Relaxed point defects in Zr4SiGe3Ni4 (P-43m)

Each is one defect in a periodic cell, named by the atoms that it adds and removes. Nearby atoms may have rearranged, and its site needn't be the most stable one. Unless it was free, the lattice is the bulk crystal's, which may come from another functional.

One Zr vacancy (Ge12Ni16Si4Zr15, charge +5, atomic moments summing to 4.5 μB), relaxed in r2SCAN+rVV10:
47
Lattice="5.8249 -5.8249 -5.8249 5.8249 5.8249 -5.8249 5.8249 -5.8249 5.8249" pbc="T T T"
Si 14.553 -2.912 -8.736
Ge 11.653 -0.053 -8.744
Zr 8.781 0.061 -8.62
Ni 7.296 -1.478 -7.264
Zr 11.538 0.055 -5.877
Zr 8.799 2.788 -5.894
Zr 5.935 -5.771 -5.795
Zr 8.677 -3.031 -5.773
Ge 11.66 -2.913 -5.838
Ge 5.832 2.911 -5.832
Ge 14.705 -5.677 -5.686
Ge 8.604 -0.142 -5.691
Ni 15.991 -7.271 -4.362
Ni 13.174 -4.336 -4.357
Ni 10.14 -1.486 -4.352
Ni 7.3 1.438 -4.359
Ni 6.78 -3.823 -3.799
Ni 4.93 -2.062 -3.762
Zr 8.679 -5.764 -3.034
Zr 11.637 -8.734 -2.91
Ge 11.654 -5.821 -2.917
Si 8.804 -2.911 -2.918
Zr 11.659 -2.909 -2.927
Si 14.529 -2.915 -2.914
Ge 5.833 0.03 -2.914
Zr 5.815 2.904 -2.926
Zr 8.684 -0.062 -2.806
Ni 4.891 -3.827 -2.009
Ni 6.781 -2.02 -2.013
Ni 7.293 -7.277 -1.494
Ni 10.148 -4.332 -1.503
Ni 1.52 -1.483 -1.489
Ni 4.341 1.437 -1.486
Ni 10.168 -10.168 -1.436
Ge 8.616 -5.685 -0.133
Zr 8.676 -2.808 -0.071
Ge 3.053 -0.142 -0.149
Ge 11.656 -8.739 -0.035
Zr 11.499 -5.887 0.035
Zr 5.928 -0.053 -0.046
Zr 8.811 -8.577 0.068
Ge 5.829 -2.908 0.051
Ni 7.286 -4.335 1.442
Ni 4.347 -1.477 1.434
Zr 8.786 -5.897 2.749
Ge 5.829 -5.823 2.908
Si 8.736 -2.914 2.908

One Zr vacancy (Ge12Ni16Si4Zr15, charge +3, atomic moments summing to 2.7 μB), relaxed in r2SCAN+rVV10:
47
Lattice="5.8249 -5.8249 -5.8249 5.8249 5.8249 -5.8249 5.8249 -5.8249 5.8249" pbc="T T T"
Si 14.537 -2.914 -8.73
Zr 8.764 0.043 -8.691
Ge 11.655 -0.032 -8.733
Ni 15.959 -4.341 -7.268
Ni 13.109 -1.466 -7.325
Ni 7.294 -1.446 -7.271
Ge 11.661 -2.921 -5.86
Zr 11.606 0.039 -5.868
Zr 8.781 2.855 -5.885
Zr 5.883 -5.767 -5.794
Zr 8.676 -2.974 -5.786
Ge 14.667 -5.693 -5.734
Ge 8.629 -0.088 -5.744
Ni 13.158 -4.343 -4.399
Ni 10.146 -1.466 -4.372
Ni 7.3 1.449 -4.392
Ni 6.951 -3.988 -3.967
Ni 5.016 -2.153 -3.645
Zr 8.69 -5.778 -2.973
Zr 11.623 -8.718 -2.905
Ge 11.653 -5.808 -2.919
Si 8.801 -2.916 -2.913
Zr 11.664 -2.892 -2.944
Si 14.535 -2.926 -2.907
Ge 5.831 0.023 -2.921
Zr 8.687 -0.047 -2.873
Zr 5.801 2.909 -2.943
Ni 6.949 -1.842 -1.862
Ni 4.68 -4.023 -1.829
Ni 10.172 -4.327 -1.51
Ni 1.508 -1.445 -1.486
Ni 4.312 1.446 -1.49
Ge 8.646 -5.715 -0.107
Zr 8.687 -2.861 -0.06
Ge 3.006 -0.09 -0.13
Zr 5.869 -0.051 -0.063
Ge 11.655 -8.734 -0.009
Zr 11.487 -5.896 0.049
Ge 5.835 -2.916 0.031
Ge 11.653 -2.908 -0.02
Zr 8.826 -8.554 0.086
Ni 4.337 -1.46 1.433
Ni 10.149 -1.446 1.439
Ni 7.277 -4.33 1.464
Zr 8.805 -5.912 2.731
Ge 5.831 -5.807 2.916
Si 8.725 -2.916 2.905

One Zr vacancy (Ge12Ni16Si4Zr15, charge -1, atomic moments summing to 0.8 μB), loosely relaxed in r2SCAN+rVV10:
47
Lattice="5.8249 -5.8249 -5.8249 5.8249 5.8249 -5.8249 5.8249 -5.8249 5.8249" pbc="T T T"
Ge 11.647 -0.001 -8.742
Ni 7.317 -1.46 -7.314
Ni 7.228 4.412 -7.227
Zr 8.715 -2.938 -5.846
Ge 11.648 -2.915 -5.83
Ge 8.734 -0.004 -5.828
Zr 8.718 2.927 -5.806
Ni 7.202 -4.44 -4.452
Ni 10.153 -1.502 -4.364
Ni 4.432 4.416 -4.428
Ni 13.114 -4.332 -4.333
Ni 4.342 -1.46 -4.339
Ni 7.318 1.458 -4.337
Zr 8.712 -5.843 -2.943
Ge 11.647 -5.828 -2.912
Zr 14.581 -5.813 -2.936
Zr 5.809 -2.937 -2.939
Si 8.722 -2.925 -2.932
Zr 11.634 -2.898 -2.897
Si 14.541 -2.895 -2.893
Ge 5.824 -0.003 -2.919
Zr 8.756 -0.018 -2.898
Ge 11.65 -0.005 -2.907
Si 2.938 2.93 -2.939
Zr 5.849 2.928 -2.937
Ni 7.321 -7.32 -1.467
Ni 10.155 -4.367 -1.5
Ni 4.334 -4.334 -1.467
Ni 7.292 -1.502 -1.502
Ni 4.363 1.491 -1.497
Ni 10.263 -10.247 -1.393
Zr 8.755 -8.756 0.02
Ge 11.649 -8.744 -0.005
Zr 5.827 -5.828 -0.001
Ge 8.743 -5.828 -0.006
Zr 11.651 -5.818 -0.005
Ge 5.824 -2.915 -0.005
Zr 8.758 -2.897 -0.021
Ge 11.649 -2.888 -0.007
Ge 2.913 -0.003 -0.008
Zr 5.83 -0.003 -0.004
Ge 8.749 -0.004 -0.004
Ni 7.323 -4.333 1.458
Ni 4.364 -1.495 1.491
Zr 8.717 -5.813 2.927
Si 2.943 -2.938 2.937
Zr 5.851 -2.932 2.925

One Ge vacancy (Ge11Ni16Si4Zr16, charge -4), relaxed in r2SCAN+rVV10:
47
Lattice="5.8249 -5.8249 -5.8249 5.8249 5.8249 -5.8249 5.8249 -5.8249 5.8249" pbc="T T T"
Ni 7.331 -1.502 -7.274
Ni 10.147 1.5 -7.278
Ge 11.65 -2.907 -5.867
Zr 8.738 -3.057 -5.826
Ge 5.822 -2.909 -5.792
Zr 14.562 -2.914 -5.831
Zr 5.832 -0.001 -5.829
Ge 8.736 -0.001 -5.83
Ni 13.112 -4.374 -4.377
Ni 10.147 -1.501 -4.38
Ni 7.33 1.5 -4.384
Ni 10.263 -7.375 -4.264
Ni 7.211 -4.269 -4.26
Zr 8.737 -5.822 -3.039
Zr 11.59 -2.977 -2.977
Zr 5.884 2.971 -2.974
Ge 11.66 -5.87 -2.904
Ge 5.812 -5.781 -2.907
Zr 14.561 -5.826 -2.913
Zr 5.766 -2.85 -2.857
Si 8.696 -2.912 -2.919
Si 14.52 -2.914 -2.914
Ge 5.834 0.044 -2.93
Zr 8.736 0 -2.919
Ge 11.638 -0.047 -2.927
Si 2.951 2.914 -2.919
Zr 2.912 -0.005 -2.793
Ni 13.036 -1.56 -1.572
Ni 4.439 1.55 -1.569
Ni 7.321 -7.276 -1.492
Ni 10.154 -4.373 -1.489
Ni 7.286 -1.45 -1.456
Ni 10.195 1.451 -1.457
Zr 5.825 -5.825 -0.004
Ge 8.733 -5.826 -0.004
Ge 5.828 -2.919 0.031
Zr 8.737 -2.912 -0.004
Ge 11.648 -2.917 -0.044
Zr 2.913 -2.771 -0.006
Zr 0.132 -0.002 -0.004
Zr 5.698 0 -0.004
Ge 8.738 -0.001 -0.006
Ni 10.194 -1.454 1.449
Ni 10.155 -7.28 1.483
Ni 7.321 -4.375 1.486
Si 2.95 -2.916 2.911
Zr 5.883 -2.973 2.965

One Ge vacancy (Ge11Ni16Si4Zr16, charge -3, atomic moments summing to 0.6 μB), relaxed in r2SCAN+rVV10:
47
Lattice="5.8249 -5.8249 -5.8249 5.8249 5.8249 -5.8249 5.8249 -5.8249 5.8249" pbc="T T T"
Ni 7.326 -1.494 -7.286
Ni 10.152 1.492 -7.289
Ge 11.646 -2.91 -5.857
Zr 8.737 -3 -5.827
Ge 5.825 -2.912 -5.801
Zr 14.562 -2.924 -5.83
Zr 5.831 -0.001 -5.829
Ge 8.736 0.001 -5.831
Ni 13.103 -4.378 -4.381
Ni 10.152 -1.492 -4.37
Ni 7.325 1.493 -4.372
Ni 10.237 -7.375 -4.261
Ni 7.24 -4.273 -4.262
Zr 8.738 -5.824 -2.982
Zr 11.604 -2.964 -2.964
Zr 5.871 2.958 -2.963
Ge 11.656 -5.859 -2.909
Ge 5.816 -5.793 -2.912
Zr 14.561 -5.825 -2.919
Zr 5.78 -2.865 -2.87
Si 8.71 -2.91 -2.916
Si 14.533 -2.916 -2.919
Ge 5.829 0.032 -2.923
Zr 8.736 0 -2.914
Ge 11.641 -0.036 -2.922
Si 2.939 2.916 -2.923
Zr 2.911 -0.005 -2.849
Ni 13.062 -1.556 -1.573
Ni 4.413 1.551 -1.571
Ni 7.314 -7.286 -1.48
Ni 10.162 -4.364 -1.477
Ni 7.277 -1.449 -1.453
Zr 5.826 -5.825 -0.004
Ge 8.734 -5.826 -0.004
Ge 5.823 -2.918 0.022
Zr 8.737 -2.902 -0.004
Ge 11.65 -2.915 -0.035
Zr 2.911 -2.819 -0.007
Zr 0.161 -0.003 -0.005
Zr 5.666 -0.001 -0.002
Ge 8.738 -0.001 -0.006
Ni 10.202 -1.452 1.446
Ni 10.162 -7.289 1.471
Ni 7.315 -4.365 1.474
Si 2.939 -2.919 2.914
Zr 5.871 -2.961 2.955
Ni 4.378 -4.377 4.371

One Si vacancy (Ge12Ni16Si3Zr16, charge -4), relaxed in r2SCAN+rVV10:
47
Lattice="5.8249 -5.8249 -5.8249 5.8249 5.8249 -5.8249 5.8249 -5.8249 5.8249" pbc="T T T"
Ge 11.645 -0.008 -8.788
Ni 10.152 -4.331 -7.29
Ni 7.324 -1.504 -7.288
Zr 11.582 -5.756 -5.761
Ge 11.661 -2.866 -5.845
Zr 14.561 -2.914 -5.833
Zr 5.893 -0.07 -5.764
Ge 8.78 0.004 -5.837
Ge 5.837 2.86 -5.816
Zr 8.736 2.909 -5.826
Zr 8.737 -2.919 -5.711
Ni 7.181 -4.463 -4.473
Ni 10.293 -1.374 -4.473
Ni 10.144 -7.276 -4.326
Ni 13.113 -4.326 -4.33
Ni 4.369 -1.501 -4.332
Ni 7.334 1.445 -4.321
Ge 11.654 -5.836 -2.877
Zr 14.561 -5.828 -2.918
Zr 8.736 -5.691 -2.92
Zr 5.944 -2.916 -2.917
Zr 11.533 -2.914 -2.918
Si 14.562 -2.915 -2.919
Zr 8.739 -0.141 -2.915
Ge 5.819 0.003 -2.875
Zr 5.831 2.91 -2.918
Si 8.735 2.909 -2.918
Ni 7.331 -7.276 -1.513
Ni 4.368 -4.33 -1.503
Ni 13.113 -1.502 -1.505
Ni 10.146 1.446 -1.509
Ni 10.292 -4.454 -1.363
Ni 7.181 -1.369 -1.362
Zr 5.894 -5.759 -0.073
Zr 8.736 -2.911 -0.124
Zr 11.581 -0.076 -0.075
Ge 11.636 -8.789 -0.017
Ge 8.779 -5.835 0.001
Ge 5.81 -2.865 0.006
Ge 2.867 -0.009 -0.008
Ge 8.692 0.004 -0.004
Ni 7.325 -4.325 1.454
Ni 10.151 -1.501 1.456
Ge 5.828 -5.82 2.863
Zr 8.737 -5.827 2.906
Zr 5.824 -2.915 2.906
Si 8.733 -2.915 2.907

One Si vacancy (Ge12Ni16Si3Zr16, charge -1, atomic moments summing to 1.9 μB), relaxed in r2SCAN+rVV10:
47
Lattice="5.8249 -5.8249 -5.8249 5.8249 5.8249 -5.8249 5.8249 -5.8249 5.8249" pbc="T T T"
Ge 11.644 -0.008 -8.757
Ni 10.161 -4.339 -7.296
Ni 7.317 -1.494 -7.295
Zr 11.618 -5.796 -5.796
Zr 8.737 -2.916 -5.779
Ge 11.656 -2.899 -5.84
Zr 14.561 -2.915 -5.834
Zr 5.861 -0.035 -5.795
Ge 8.751 0.002 -5.835
Ge 5.832 2.894 -5.822
Zr 8.737 2.909 -5.826
Ni 7.207 -4.441 -4.448
Ni 10.269 -1.39 -4.449
Ni 10.156 -7.29 -4.336
Ni 13.117 -4.336 -4.338
Ni 4.361 -1.492 -4.34
Ni 7.322 1.459 -4.334
Zr 8.736 -5.764 -2.919
Ge 11.65 -5.833 -2.904
Zr 14.561 -5.828 -2.918
Zr 5.874 -2.915 -2.918
Zr 11.596 -2.915 -2.918
Si 14.561 -2.915 -2.918
Zr 8.737 -0.066 -2.917
Ge 5.818 0.002 -2.904
Zr 5.83 2.909 -2.918
Si 8.736 2.909 -2.918
Ni 7.321 -7.29 -1.501
Ni 4.361 -4.339 -1.494
Ni 13.117 -1.493 -1.496
Ni 10.157 1.459 -1.499
Ni 10.269 -4.44 -1.386
Ni 7.206 -1.389 -1.387
Zr 8.737 -2.914 -0.058
Ge 11.639 -8.756 -0.015
Zr 5.861 -5.795 -0.039
Ge 8.751 -5.833 -0.002
Ge 5.814 -2.899 0.002
Ge 2.898 -0.007 -0.009
Ge 8.724 0.002 -0.003
Zr 11.618 -0.034 -0.038
Ni 7.318 -4.335 1.46
Ni 10.161 -1.492 1.461
Ge 5.826 -5.822 2.894
Zr 8.737 -5.827 2.907
Zr 5.823 -2.915 2.906
Si 8.736 -2.915 2.907

One Si vacancy (Ge12Ni16Si3Zr16, charge -3, atomic moments summing to 0.6 μB), relaxed in r2SCAN+rVV10:
47
Lattice="5.8249 -5.8249 -5.8249 5.8249 5.8249 -5.8249 5.8249 -5.8249 5.8249" pbc="T T T"
Ge 11.648 -0.007 -8.781
Ni 10.16 -4.342 -7.301
Ni 7.32 -1.496 -7.298
Zr 11.6 -5.774 -5.776
Ge 14.534 -5.821 -5.826
Zr 8.73 -2.924 -5.764
Ge 11.654 -2.88 -5.837
Zr 14.56 -2.912 -5.828
Zr 5.88 -0.063 -5.773
Ge 8.763 0.004 -5.838
Ge 5.834 2.869 -5.819
Ni 7.205 -4.46 -4.476
Ni 10.265 -1.373 -4.468
Ni 10.151 -7.281 -4.338
Ni 13.105 -4.326 -4.329
Ni 4.377 -1.508 -4.326
Ni 7.328 1.457 -4.333
Si 8.735 -8.727 -2.919
Ge 11.651 -5.834 -2.883
Zr 14.561 -5.817 -2.918
Zr 8.736 -5.722 -2.92
Zr 5.968 -2.922 -2.924
Zr 11.508 -2.921 -2.91
Si 14.563 -2.917 -2.919
Zr 8.737 -0.063 -2.914
Ge 5.823 -0.001 -2.887
Zr 5.829 2.912 -2.919
Ni 7.325 -7.281 -1.501
Ni 4.375 -4.33 -1.504
Ni 13.104 -1.507 -1.51
Ni 10.151 1.457 -1.498
Ni 10.27 -4.454 -1.36
Ni 7.212 -1.371 -1.368
Zr 5.877 -5.776 -0.058
Zr 8.743 -2.918 -0.072
Zr 11.594 -0.067 -0.064
Ge 11.638 -8.781 -0.014
Ge 8.768 -5.838 0.006
Zr 2.911 -2.912 -0.008
Ge 5.817 -2.88 -0.001
Ge 2.879 -0.011 -0.012
Ni 7.316 -4.337 1.466
Ni 10.156 -1.493 1.466
Ge 5.823 -5.823 2.878
Zr 8.737 -5.837 2.907
Zr 5.825 -2.912 2.906
Si 8.734 -2.917 2.906

One interstitial Ge atom (Ge13Ni16Si4Zr16, charge +2), loosely relaxed in r2SCAN+rVV10:
49
Lattice="5.8249 -5.8249 -5.8249 5.8249 5.8249 -5.8249 5.8249 -5.8249 5.8249" pbc="T T T"
Zr 8.736 -0.002 -8.681
Ge 11.611 0.019 -8.726
Ni 10.307 -4.281 -7.364
Ni 7.306 -1.5 -7.27
Zr 8.734 -2.924 -5.83
Ge 11.693 -2.899 -5.845
Zr 5.834 -0.005 -5.826
Ge 8.737 -0.007 -5.83
Zr 11.644 -0.004 -5.826
Zr 8.738 2.905 -5.83
Ni 10.171 -1.5 -4.392
Ni 7.307 1.491 -4.388
Ni 7.175 -4.288 -4.294
Ni 13.216 -4.293 -4.289
Ni 4.341 -1.432 -4.328
Zr 8.737 -0.004 -2.978
Zr 5.86 2.951 -2.952
Zr 8.739 -5.827 -2.925
Ge 11.683 -5.849 -2.903
Zr 11.617 -2.951 -2.947
Si 2.902 -2.89 -2.889
Zr 5.792 -2.879 -2.885
Si 8.727 -2.941 -2.943
Zr 2.908 0 -2.894
Ge 5.859 0.02 -2.93
Ge 11.612 -0.025 -2.929
Si 2.925 2.886 -2.891
Ni 7.311 -7.261 -1.499
Ni 10.17 -4.397 -1.499
Ni 7.39 -1.536 -1.541
Ni 12.999 -1.545 -1.533
Ni 10.085 1.53 -1.54
Ni 4.35 -4.334 -1.441
Zr 8.737 -8.678 -0.002
Ge 11.604 -8.725 0.011
Ge 8.737 -5.827 0
Zr 8.737 -2.975 -0.004
Ge 5.866 -2.931 0.011
Ge 11.603 -2.935 -0.02
Ge 1.882 -0.055 0.049
Ge 3.949 0.004 -0.019
Zr 6.272 -0.003 -0.001
Ge 8.729 0.001 -0.007
Zr 11.215 0.003 -0.008
Ni 7.312 -4.392 1.495
Ni 4.472 -1.538 1.523
Ni 10.085 -1.529 1.527
Zr 5.856 -2.95 2.94
Si 2.923 -2.889 2.882

One interstitial Si atom (Ge12Ni16Si5Zr16, charge +4), loosely relaxed in r2SCAN+rVV10:
49
Lattice="5.8249 -5.8249 -5.8249 5.8249 5.8249 -5.8249 5.8249 -5.8249 5.8249" pbc="T T T"
Ge 11.635 -0.009 -8.75
Ni 13.099 -1.504 -7.332
Ni 10.15 1.442 -7.333
Ge 11.635 -2.971 -5.879
Zr 8.719 -2.922 -5.857
Zr 14.553 -2.937 -5.881
Zr 11.599 -0.059 -5.86
Ge 8.685 -0.01 -5.887
Zr 8.714 2.904 -5.874
Zr 5.874 -5.794 -5.78
Ge 14.505 -5.819 -5.825
Ni 7.296 -4.358 -4.355
Ni 13.126 -4.415 -4.416
Ni 7.229 1.479 -4.422
Ni 10.144 -1.506 -4.309
Zr 8.609 0.082 -3.051
Ge 11.633 -5.867 -2.968
Si 8.67 -2.986 -2.98
Zr 11.734 -3.025 -3.039
Si 14.567 -2.97 -2.968
Ge 5.766 -0.007 -2.968
Ge 11.643 -0.006 -2.967
Si 8.682 2.908 -2.964
Zr 8.725 -5.863 -2.926
Zr 14.546 -5.878 -2.939
Zr 5.797 -2.918 -2.928
Zr 5.775 2.905 -2.939
Ni 13.087 -7.33 -1.505
Ni 10.136 -4.283 -1.513
Ni 7.371 -1.505 -1.509
Si 10.09 -1.535 -1.531
Ni 13.055 -1.507 -1.508
Ni 4.321 1.441 -1.501
Ni 10.143 1.37 -1.505
Zr 11.589 -5.861 -0.064
Zr 5.793 -0.058 -0.051
Ge 11.636 -8.763 -0.012
Ge 8.684 -5.874 -0.019
Ge 5.767 -2.97 -0.014
Ge 11.643 -2.968 -0.01
Ge 2.904 -0.008 -0.013
Zr 8.607 -3.035 0.092
Ni 10.15 -7.331 1.436
Ni 4.323 -1.503 1.445
Ni 10.14 -1.507 1.391
Ni 7.23 -4.418 1.479
Zr 8.714 -5.878 2.897
Si 8.681 -2.97 2.92
Zr 5.766 -2.937 2.907

Zr in place of one Ni atom (Ge12Ni15Si4Zr17, charge +2, atomic moments summing to 1.5 μB), loosely relaxed in r2SCAN+rVV10:
48
Lattice="5.8249 -5.8249 -5.8249 5.8249 5.8249 -5.8249 5.8249 -5.8249 5.8249" pbc="T T T"
Ni 13.06 -1.553 -7.256
Ni 10.111 1.442 -7.273
Zr 8.779 -2.825 -6.103
Zr 14.565 -2.941 -5.859
Ge 8.678 0.012 -5.859
Ge 8.77 -5.811 -5.798
Zr 5.893 -5.742 -5.764
Ge 11.637 -2.974 -5.843
Ge 5.847 -2.876 -5.811
Zr 11.59 -0.054 -5.82
Zr 8.708 2.914 -5.848
Ni 13.136 -4.404 -4.407
Ni 7.247 1.479 -4.409
Ni 10.102 -1.541 -4.327
Zr 7.753 -3.957 -3.898
Ge 11.671 -5.841 -2.991
Zr 11.737 -2.964 -2.977
Ge 5.797 0.009 -2.976
Zr 8.673 0.09 -2.981
Ge 5.854 -5.813 -2.884
Zr 14.577 -5.846 -2.948
Si 14.495 -2.929 -2.931
Zr 5.558 -2.83 -2.877
Ge 11.624 -0.029 -2.884
Si 8.715 2.823 -2.936
Zr 5.805 2.912 -2.948
Zr 8.873 -6.185 -2.783
Si 9.188 -2.456 -2.468
Ni 13.074 -7.256 -1.559
Ni 10.092 -4.32 -1.562
Ni 7.33 -1.542 -1.552
Ni 13.098 -1.472 -1.477
Ni 4.381 1.443 -1.546
Ni 10.171 1.446 -1.484
Zr 11.585 -5.799 -0.071
Zr 5.836 -0.055 -0.068
Ge 8.664 -5.844 0.019
Ge 5.812 -2.973 -0.018
Ge 11.617 -2.871 -0.037
Ge 8.77 -0.029 -0.03
Zr 8.675 -2.967 0.087
Ni 10.101 -7.257 1.421
Ni 4.401 -1.552 1.404
Ni 10.177 -1.473 1.44
Ni 7.249 -4.405 1.482
Si 8.721 -2.929 2.839
Zr 8.707 -5.845 2.92
Zr 5.797 -2.943 2.908

Zr in place of one Ni atom (Ge12Ni15Si4Zr17, charge +4), relaxed in r2SCAN+rVV10:
48
Lattice="5.8249 -5.8249 -5.8249 5.8249 5.8249 -5.8249 5.8249 -5.8249 5.8249" pbc="T T T"
Ge 11.601 -0.057 -8.688
Ni 13.121 -1.508 -7.276
Ni 10.15 1.465 -7.272
Zr 8.865 -2.8 -5.979
Ge 14.543 -5.813 -5.825
Ge 11.678 -2.934 -5.824
Ge 8.719 0.022 -5.825
Zr 11.639 -0.023 -5.813
Ge 5.83 2.893 -5.822
Zr 8.737 2.892 -5.832
Ni 13.131 -4.354 -4.357
Ni 10.191 -1.457 -4.351
Ni 7.297 1.475 -4.359
Zr 7.313 -4.339 -4.338
Ge 11.679 -5.812 -2.932
Zr 14.557 -5.838 -2.917
Zr 11.666 -2.904 -2.919
Si 14.528 -2.925 -2.924
Ge 5.83 0.024 -2.937
Zr 8.737 0.026 -2.918
Zr 5.821 2.891 -2.916
Si 8.727 2.879 -2.924
Zr 8.869 -5.968 -2.789
Zr 5.67 -2.792 -2.784
Si 8.813 -2.822 -2.84
Ni 13.122 -7.266 -1.508
Ni 10.192 -4.344 -1.466
Ni 7.306 -1.456 -1.466
Ni 13.125 -1.502 -1.501
Ni 4.383 1.467 -1.504
Ni 10.154 1.477 -1.503
Ge 2.968 -0.057 -0.055
Zr 11.535 -0.106 -0.123
Zr 8.73 -8.727 -0.009
Ge 11.607 -8.678 -0.048
Ge 8.722 -5.814 0.022
Zr 11.639 -5.793 -0.018
Ge 5.83 -2.936 0.023
Zr 8.735 -2.905 0.01
Zr 5.844 -0.02 -0.015
Ni 10.15 -7.263 1.464
Ni 7.297 -4.354 1.473
Ni 4.381 -1.505 1.464
Ni 10.155 -1.504 1.469
Ge 5.828 -5.812 2.885
Zr 8.736 -5.835 2.9
Zr 5.82 -2.9 2.899
Si 8.729 -2.922 2.873

Zr in place of one Ni atom (Ge12Ni15Si4Zr17, charge +3, atomic moments summing to 2.2 μB), loosely relaxed in r2SCAN+rVV10:
48
Lattice="5.8249 -5.8249 -5.8249 5.8249 5.8249 -5.8249 5.8249 -5.8249 5.8249" pbc="T T T"
Ni 13.072 -1.555 -7.266
Ni 10.105 1.434 -7.269
Zr 8.82 -2.819 -6.132
Zr 14.564 -2.94 -5.854
Ge 8.675 0.008 -5.855
Zr 5.893 -5.758 -5.763
Ge 8.782 -5.815 -5.816
Ge 11.649 -2.978 -5.848
Ge 5.848 -2.875 -5.807
Zr 11.592 -0.06 -5.814
Zr 8.702 2.911 -5.849
Ni 13.137 -4.405 -4.411
Ni 7.247 1.48 -4.409
Ni 10.1 -1.543 -4.329
Zr 7.77 -3.922 -3.884
Ge 11.659 -5.841 -2.987
Zr 11.745 -2.969 -2.982
Ge 5.799 0.008 -2.98
Zr 8.675 0.096 -2.979
Zr 5.804 2.909 -2.954
Zr 14.566 -5.851 -2.949
Ge 5.839 -5.816 -2.873
Si 14.488 -2.933 -2.933
Ge 11.625 -0.029 -2.877
Si 8.716 2.825 -2.935
Zr 8.845 -6.159 -2.812
Zr 5.521 -2.821 -2.837
Si 9.206 -2.435 -2.451
Ni 13.076 -7.259 -1.554
Ni 10.087 -4.328 -1.568
Ni 7.326 -1.545 -1.557
Ni 4.385 1.435 -1.551
Ni 13.095 -1.475 -1.479
Ni 10.18 1.447 -1.475
Zr 11.586 -5.8 -0.071
Zr 5.843 -0.06 -0.066
Ge 8.67 -5.841 0.005
Ge 5.806 -2.977 -0.006
Ge 11.614 -2.872 -0.04
Ge 8.779 -0.029 -0.029
Zr 8.672 -2.969 0.091
Ni 10.104 -7.256 1.421
Ni 4.392 -1.552 1.415
Ni 10.175 -1.474 1.439
Ni 7.246 -4.403 1.482
Si 8.719 -2.932 2.835
Zr 8.705 -5.849 2.912
Zr 5.799 -2.941 2.907

Zr in place of one Ni atom (Ge12Ni15Si4Zr17, charge +5, atomic moments summing to 0.8 μB), loosely relaxed in r2SCAN+rVV10:
48
Lattice="5.8249 -5.8249 -5.8249 5.8249 5.8249 -5.8249 5.8249 -5.8249 5.8249" pbc="T T T"
Ni 13.111 -1.496 -7.317
Ni 10.076 1.362 -7.207
Zr 8.98 -2.88 -6.204
Ge 11.715 -2.99 -5.862
Zr 14.533 -2.947 -5.87
Zr 5.896 -5.752 -5.762
Ge 8.798 -5.786 -5.845
Zr 11.609 -0.087 -5.789
Ge 8.674 -0.043 -5.819
Zr 8.687 2.908 -5.818
Ni 13.14 -4.427 -4.398
Ni 7.264 1.465 -4.392
Ni 10.097 -1.588 -4.319
Zr 7.54 -3.306 -4.093
Ge 11.625 -5.855 -2.96
Zr 11.761 -2.985 -2.975
Ge 5.835 -0.033 -2.984
Zr 8.698 0.09 -2.957
Zr 5.835 2.911 -2.968
Zr 8.728 -5.947 -2.932
Zr 14.54 -5.892 -2.925
Ge 5.816 -5.772 -2.857
Si 14.463 -2.974 -2.922
Ge 11.63 -0.044 -2.867
Si 8.719 2.901 -2.934
Zr 5.434 -2.857 -2.648
Si 9.234 -2.497 -2.42
Ni 7.338 -1.582 -1.556
Ni 4.444 1.37 -1.581
Ni 13.081 -7.329 -1.509
Ni 10.126 -4.347 -1.529
Ni 13.106 -1.47 -1.466
Ni 10.169 1.443 -1.487
Ge 11.547 -8.736 -0.117
Ge 8.699 -5.855 -0.033
Zr 11.615 -5.821 -0.048
Ge 11.624 -2.881 -0.031
Zr 5.868 -0.082 -0.049
Ge 8.79 -0.042 -0.026
Ge 5.795 -2.991 0.069
Zr 8.683 -2.982 0.11
Ni 10.162 -7.328 1.419
Ni 7.26 -4.428 1.486
Ni 4.339 -1.495 1.452
Ni 10.193 -1.466 1.45
Si 8.731 -2.971 2.815
Zr 8.732 -5.893 2.88
Zr 5.785 -2.949 2.876

Ni in place of one Zr atom (Ge12Ni17Si4Zr15, charge +3, atomic moments summing to 1 μB), loosely relaxed in r2SCAN+rVV10:
48
Lattice="5.8249 -5.8249 -5.8249 5.8249 5.8249 -5.8249 5.8249 -5.8249 5.8249" pbc="T T T"
Zr 11.671 -2.903 -8.709
Zr 8.733 -0.007 -8.72
Ge 11.639 -0.015 -8.714
Ni 10.213 -4.366 -7.259
Ni 7.314 -1.46 -7.27
Zr 5.845 -5.802 -5.793
Ge 8.803 -5.815 -5.82
Ge 14.627 -5.736 -5.763
Zr 8.766 -2.902 -5.813
Ge 11.665 -2.917 -5.799
Zr 5.854 0.026 -5.812
Ge 8.757 0.017 -5.768
Ge 5.802 2.92 -5.794
Ni 10.207 -7.252 -4.369
Ni 13.128 -4.33 -4.325
Ni 10.174 -1.441 -4.315
Ni 7.331 1.452 -4.294
Ni 4.353 4.341 -4.349
Ni 7.244 -4.174 -4.17
Ni 4.475 -1.503 -4.226
Ni 4.989 -3.714 -3.694
Si 8.825 -2.963 -2.958
Si 8.755 -8.756 -2.885
Zr 11.674 -8.716 -2.926
Zr 8.767 -5.818 -2.903
Ge 11.658 -5.794 -2.914
Zr 11.674 -2.885 -2.876
Si 14.543 -2.913 -2.895
Zr 2.911 0.033 -2.893
Ge 5.781 0.009 -2.943
Zr 8.674 -0.099 -2.779
Ni 6.593 -2.294 -2.392
Ni 10.193 -10.161 -1.477
Ni 4.427 -4.28 -1.497
Ni 7.329 -7.273 -1.447
Ni 10.171 -4.318 -1.441
Ni 1.512 -1.441 -1.436
Zr 8.628 -2.752 -0.112
Zr 8.752 -8.698 0.025
Ge 11.646 -8.724 -0.028
Zr 5.843 -5.81 0.043
Ge 8.757 -5.753 0.008
Ge 5.79 -2.932 -0.045
Zr 5.957 -0.069 -0.041
Zr 2.913 -2.905 0.055
Ni 7.339 -4.306 1.451
Ge 5.812 -5.798 2.934
Si 8.759 -2.906 2.888
